Relaxed surfaces of Ta2Cs2Rb3KO8 (R3)

Miller indices refer to the conventional cell with roughly a = 23.9 Å, c = 7.1 Å. A slab's termination, or an adsorbate's site, needn't be the most stable one. Unless it was free, the lattice is the bulk crystal's, which may come from another functional.

A (10-10) slab (12 Cs, 6 K, 48 O, 18 Rb and 12 Ta atoms), relaxed in r2SCAN with the first 52 atoms held:
96
Lattice="6.9562 0 0 0 23.8144 0 0 0 32.2144" pbc="T T F"
Cs 4.299 8.99 12.476
O 0.543 8.699 12.695
Rb 0.313 14.752 12.743
O 4.344 15.143 12.78
O 4.612 18.195 13.157
K 4.312 5.252 13.267
Cs 3.383 0.751 13.43
K 6.63 2.792 13.45
O 1.956 16.934 13.501
Ta 3.78 16.634 13.734
O 6.931 21.111 13.823
Rb 2.421 20.009 14.088
O 6.455 0.244 14.175
O 2.101 3.451 14.376
O 4.274 22.039 14.743
Ta 6.099 22.391 14.887
Cs 1.064 6.256 15.044
O 4.136 7.154 15.111
Rb 0.313 10.402 15.065
Cs 4.299 13.217 15.261
O 4.344 10.175 15.385
O 0.543 13.552 15.403
O 4.901 3.485 15.464
O 4.136 16.416 15.534
Rb 5.327 19.175 15.782
Ta 3.112 3.224 15.928
Ta 3.78 8.604 16.199
Cs 1.064 16.808 16.345
O 1.956 8.655 16.576
O 2.862 1.563 16.721
O 6.663 22.311 16.655
O 2.642 19.496 16.79
Rb 2.631 22.474 17.012
Cs 6.618 1.608 17.083
O 2.642 4.526 17.15
Ta 0.794 13.409 17.238
Rb 5.327 5.56 17.376
O 2.582 13.68 17.695
O 4.612 8.322 17.839
O 0.323 11.699 17.755
K 4.312 15.77 18.103
O 6.739 14.639 18.21
Rb 3.009 10.987 18.537
O 4.901 18.557 18.535
Ta 3.112 19.089 18.529
Rb 0.102 9.103 18.662
Rb 2.421 6.609 18.944
O 2.101 17.632 19.107
Cs 6.618 20.897 19.351
Rb 2.631 2.845 19.618
O 2.862 20.606 19.57
O 6.663 3.236 19.655
Cs 1.688 1.362 8.217
O 2.106 19.507 8.259
Rb 4.564 22.423 8.485
O 4.793 1.675 8.575
O 1.523 22.425 8.909
Ta 1.248 20.647 9.395
Cs 4.847 5.71 9.663
Rb 4.076 18.428 9.665
O 6.373 20.274 9.723
O 0 7.484 9.968
Ta 5.258 1.687 10.354
O 0.129 1.996 10.645
O 2.137 20.393 11.021
O 4.896 23.783 10.973
O 4.274 2.912 11.362
K 1.825 3.942 11.499
O 2.563 6.624 11.532
Ta 0.761 7.205 11.604
Rb 0.638 23.115 11.639
Rb 4.676 21.126 11.874
Rb 0.173 18.622 12.11
O 6.767 5.739 12.302
K 6.622 16.891 19.823
O 6.851 6.244 19.867
K 2.096 14.59 20.268
Cs 5.786 12.51 20.362
Ta 6.095 4.713 20.638
O 4.222 5.015 20.595
O 2.448 9.024 20.822
O 1.896 11.994 20.992
O 4.574 15.377 20.982
Rb 5.013 8.011 21.129
O 6.764 10.041 21.911
Ta 1.65 10.363 21.853
O 0.369 15.674 22.169
O 6.773 4.699 22.334
Cs 2.654 17.743 22.283
Rb 1.967 6.182 22.359
Ta 5.527 15.268 22.59
O 5.372 13.526 23.227
O 2.43 10.522 23.518
Cs 2.182 13.639 23.737
O 4.69 16.448 23.702
Rb 5.161 10.955 23.98

A (14-50) slab (18 Cs, 9 K, 72 O, 27 Rb and 18 Ta atoms), relaxed in r2SCAN with the first 51 atoms held:
144
Lattice="6.9562 0 0 2.3187 36.3771 0 0 0 29.8509" pbc="T T F"
Rb 2.631 8.603 12.66
Cs 6.618 35.558 12.69
O 2.862 35.915 12.766
K 1.993 24.98 12.882
O 2.642 5.636 13.005
Rb 2.631 32.758 13.029
Cs 1.064 2.913 13.076
Rb 2.421 16.774 13.056
Cs 5.702 22.971 13.249
O 6.663 32.595 13.386
O 4.42 25.802 13.667
O 6.455 29.576 13.689
Cs 3.383 28.682 13.793
O 1.818 22.614 14.076
O 6.931 16.664 14.184
O 2.293 19.653 14.287
Rb 2.631 13.205 14.428
O 6.663 13.596 14.391
Ta 6.099 31.206 14.483
Ta 3.112 36.121 14.595
O 7.22 26.04 14.729
Ta 3.112 5.565 14.789
O 4.274 15.491 14.76
Rb 4.74 18.621 14.756
O 4.274 31.327 14.843
O 4.901 5.044 14.896
O 2.582 0.096 14.993
K 4.312 2.226 14.999
Ta 6.099 15.24 15.045
O 6.593 20.739 15.015
Ta 1.461 21.112 15.09
Ta 5.431 25.872 15.233
O 6.739 1.135 15.318
Cs 6.618 7.496 15.255
O 2.642 34.54 15.426
O 2.862 7.252 15.525
O 2.101 4.244 15.633
O 6.931 31.24 16.147
O 4.961 27.381 16.188
Rb 7.646 28.439 16.214
O 5.181 24.391 16.327
Rb 5.327 33.988 16.329
Rb 7.646 18.122 16.576
K 6.63 3.975 16.738
Cs 1.98 24.503 16.673
O 2.026 21.367 16.841
Rb 2.421 32.162 16.807
O 6.455 15.367 16.854
Cs 6.618 12.173 17.191
Rb 4.95 21.595 17.16
O 2.862 12.529 17.267
Cs 4.245 22.621 8.149
O 7.32 23.014 8.322
Rb 6.934 4.052 8.635
Cs 7.234 27.018 8.636
Rb 7.151 20.039 8.707
O 2.27 28.977 8.693
K 6.537 11.96 8.763
Cs 1.823 15.573 8.832
Cs 2.611 9.571 8.89
O 4.388 16.868 9.152
O 4.363 19.971 9.165
O 2.075 12.499 9.279
O 6.67 9.547 9.463
O 4.661 3.662 9.805
O 7.011 6.535 9.842
O 4.394 0.604 10.008
Ta 3.817 18.397 10.001
Rb 0.224 0.261 10.148
O 1.875 2.505 10.131
Ta 7.729 23.299 10.096
Rb 2.626 5.671 10.241
O 1.952 18.32 10.159
O 4.937 28.245 10.224
Ta 3.136 28.828 10.297
O 2.601 23.599 10.374
Ta 3.701 2.238 10.515
O 4.311 7.837 10.453
Ta 6.165 8.069 10.469
O 4.894 12.854 10.454
Ta 3.076 12.771 10.831
Cs 6.762 30.692 10.771
O 6.739 24.689 10.853
K 4.262 25.652 10.855
O 7.311 21.717 10.971
O 2.209 27.469 11.199
O 2.959 30.391 11.283
O 2.621 14.419 11.537
Rb 5.417 15.47 11.496
O 4.508 18.348 11.728
Rb 2.991 21.113 11.833
Rb 5.373 5.118 12.107
O 2.744 11.434 12.08
O 6.695 8.35 12.226
Rb 7.063 19.171 12.278
K 6.702 27.339 12.292
O 3.911 2.361 12.35
Cs 6.524 11.384 12.416
K 1.999 1.602 17.341
Rb 2.677 9.434 17.392
Cs 3.345 15.904 17.474
O 5.08 18.549 17.486
Rb 4.719 29.832 17.488
O 6.7 9.272 17.763
Cs 8.073 35.869 17.764
O 4.486 2.436 17.993
O 6.524 6.275 18.265
Cs 3.247 5.364 18.411
O 8.587 26.754 18.543
O 2.182 29.687 18.619
O 4.133 35.484 18.591
O 4.652 32.518 18.818
Ta 6.137 7.953 18.944
Rb 4.688 26.484 18.861
Ta 2.984 12.714 19.115
O 4.301 8.067 19.208
O 0.233 2.756 19.317
Ta 5.475 18.542 19.294
Rb 7.195 31.618 19.297
K 6.32 15.132 19.445
O 7.301 18.09 19.473
Ta 8.285 28.292 19.533
Ta 5.366 2.458 19.636
O 4.786 12.936 19.552
O 1.943 14.172 19.645
O 6.443 28.757 19.593
Cs 2.04 20.54 19.671
O 8.974 33.693 19.743
Ta 3.861 33.986 19.656
O 2.281 11.171 19.876
O 5.056 20.237 19.873
O 4.432 17.191 20.041
O 5.097 0.844 20.515
O 4.702 3.866 20.62
O 7.024 8.146 20.577
Rb 6.584 11.09 20.594
K 2.144 16.546 20.789
Rb 7.055 5.23 20.854
Rb 4.142 30.025 20.942
Cs 2.074 1.033 20.977
Rb 2.671 8.852 21.127
O 2.202 28.233 21.137
O 4.625 34.337 21.301
Rb 7.349 34.814 21.653

A (41-50) slab (18 Cs, 9 K, 72 O, 27 Rb and 18 Ta atoms), relaxed in r2SCAN with the first 90 atoms held:
144
Lattice="6.9562 0 0 -2.3187 36.3771 0 0 0 33.191" pbc="T T F"
O 2.642 11.823 12.534
Rb 4.95 2.776 12.69
Rb 4.74 6.6 12.74
O 2.026 3.152 12.801
Rb 2.421 9.102 12.934
O 4.901 13.779 12.85
O 4.961 19.661 13.06
Rb 5.327 10.975 13.167
O 0.264 27.574 13.233
Cs 3.383 30.374 13.344
O 2.101 14.623 13.537
O 2.026 22.451 13.459
K -0.326 15.755 13.645
Ta -1.525 27.23 13.639
O -0.501 31.244 13.579
O 2.293 6.079 13.748
O 6.593 4.776 13.847
Rb 4.95 22.544 13.841
Ta 1.461 4.436 14.019
O 5.181 25.45 14.104
Rb 2.631 34.443 14.148
O -0.293 34.159 14.419
Cs 1.98 25.426 14.467
O 0.264 18.409 14.596
Ta 5.431 18.933 14.691
Cs 1.98 0.792 14.873
Ta -0.858 32.462 14.922
Rb 0.102 7.683 15.004
O 4.612 8.816 14.952
O 4.42 17.393 14.983
O 5.181 1.095 15.075
O 4.961 28.278 15.085
Cs 1.064 12.282 15.22
O 4.274 32.441 15.302
Rb 0.69 29.251 15.502
K 4.312 14.283 15.625
O 1.818 3.883 15.745
Cs 1.98 20.553 15.839
O 4.136 11.644 15.855
K 1.993 16.733 15.909
O 1.956 9.554 16.031
O 5.181 20.226 16
Ta 3.78 9.872 16.239
Rb 3.009 6.545 16.51
O -0.026 31.876 16.48
Cs 5.702 4.114 16.615
O -0.218 14.755 16.659
Ta 5.431 0.607 16.85
O 2.642 35.208 17.034
Rb 4.95 26.161 17.191
Rb 4.74 29.985 17.241
O 2.026 26.538 17.301
O 0.264 0.787 17.351
Rb 2.421 32.487 17.434
O 0.323 6.67 17.56
O 2.582 14.582 17.733
Rb -1.629 34.36 17.668
Cs 5.702 17.383 17.845
O 4.42 1.631 18.037
O 4.344 9.459 17.96
K 1.993 2.763 18.146
Ta 0.794 14.239 18.139
O 1.818 18.252 18.08
O 2.293 29.464 18.248
Rb 0.313 9.552 18.341
O -0.363 28.161 18.347
Ta 1.461 27.821 18.519
O 0.543 12.458 18.605
Rb 4.95 21.451 18.648
O 2.026 21.167 18.919
Cs 4.299 12.434 18.968
O 2.582 5.418 19.096
Ta 0.794 5.941 19.191
Ta 1.461 19.471 19.422
Cs 1.98 24.177 19.373
O -0.218 4.401 19.484
Rb 0.102 31.069 19.505
O 4.612 32.201 19.453
O 0.323 15.287 19.585
O 5.181 24.48 19.576
Cs 1.064 35.667 19.72
O -0.363 19.45 19.802
Rb 3.009 16.259 20.003
K 6.63 1.291 20.125
O 1.818 27.268 20.246
Cs 4.299 7.561 20.34
K 4.312 3.741 20.41
O 4.136 35.029 20.356
O 0.543 7.234 20.5
O 1.956 32.939 20.532
O -0.283 16.174 8.364
Rb 2.494 15.794 8.468
Rb 2.301 19.9 8.454
O -0.17 8.055 9.157
O 4.184 17.892 9.24
O 0.03 19.064 9.362
Ta -0.947 17.487 9.474
Rb 2.282 10.923 9.873
O 6.254 10.823 10.299
Cs -0.523 13.815 10.272
Rb 1.744 6.756 10.419
Ta 5.93 9.005 10.461
Rb 4.968 20.765 10.516
O 2.85 14.077 10.577
O 2.405 21.707 10.556
O 4.085 8.612 10.705
Cs 4.952 24.909 10.875
O -0.73 16.88 11.211
K 1.876 27.189 11.334
O 2.038 24.633 11.376
O -0.31 22.658 11.559
Ta 1.536 22.874 11.715
O -0.165 8.459 12.032
Rb 0.744 19.52 12.047
Cs 3.414 17.145 12.121
O 4.277 27.614 12.224
Ta 3.113 13.604 12.353
Ta 3.779 33.256 20.742
O 2.454 18.991 20.928
O 2.231 1.933 21.033
Cs -1.27 27.52 21.036
Rb 3.04 29.912 20.982
Ta 5.311 23.944 21.354
O 4.611 22.225 21.482
O 0.161 23.988 21.829
Rb 4.966 19.568 21.858
Rb 1.923 21.812 22.009
O 0.483 29.996 22.018
O 4.972 1.908 22.272
O 4.284 25.105 22.396
O 4.351 32.857 22.468
Ta 3.17 1.392 22.563
K 1.712 26.059 22.563
Cs 0.376 3.858 22.726
O 0.666 35.931 22.74
Rb 0.43 32.95 22.897
Cs 4.501 35.959 23.337
O 2.711 28.786 23.657
Ta 0.894 29.3 23.683
O 2.314 2.269 23.92
O -0.178 27.791 23.89
K 4.5 26.866 24.341
Cs 4.435 30.974 24.727
O 0.52 30.663 24.862
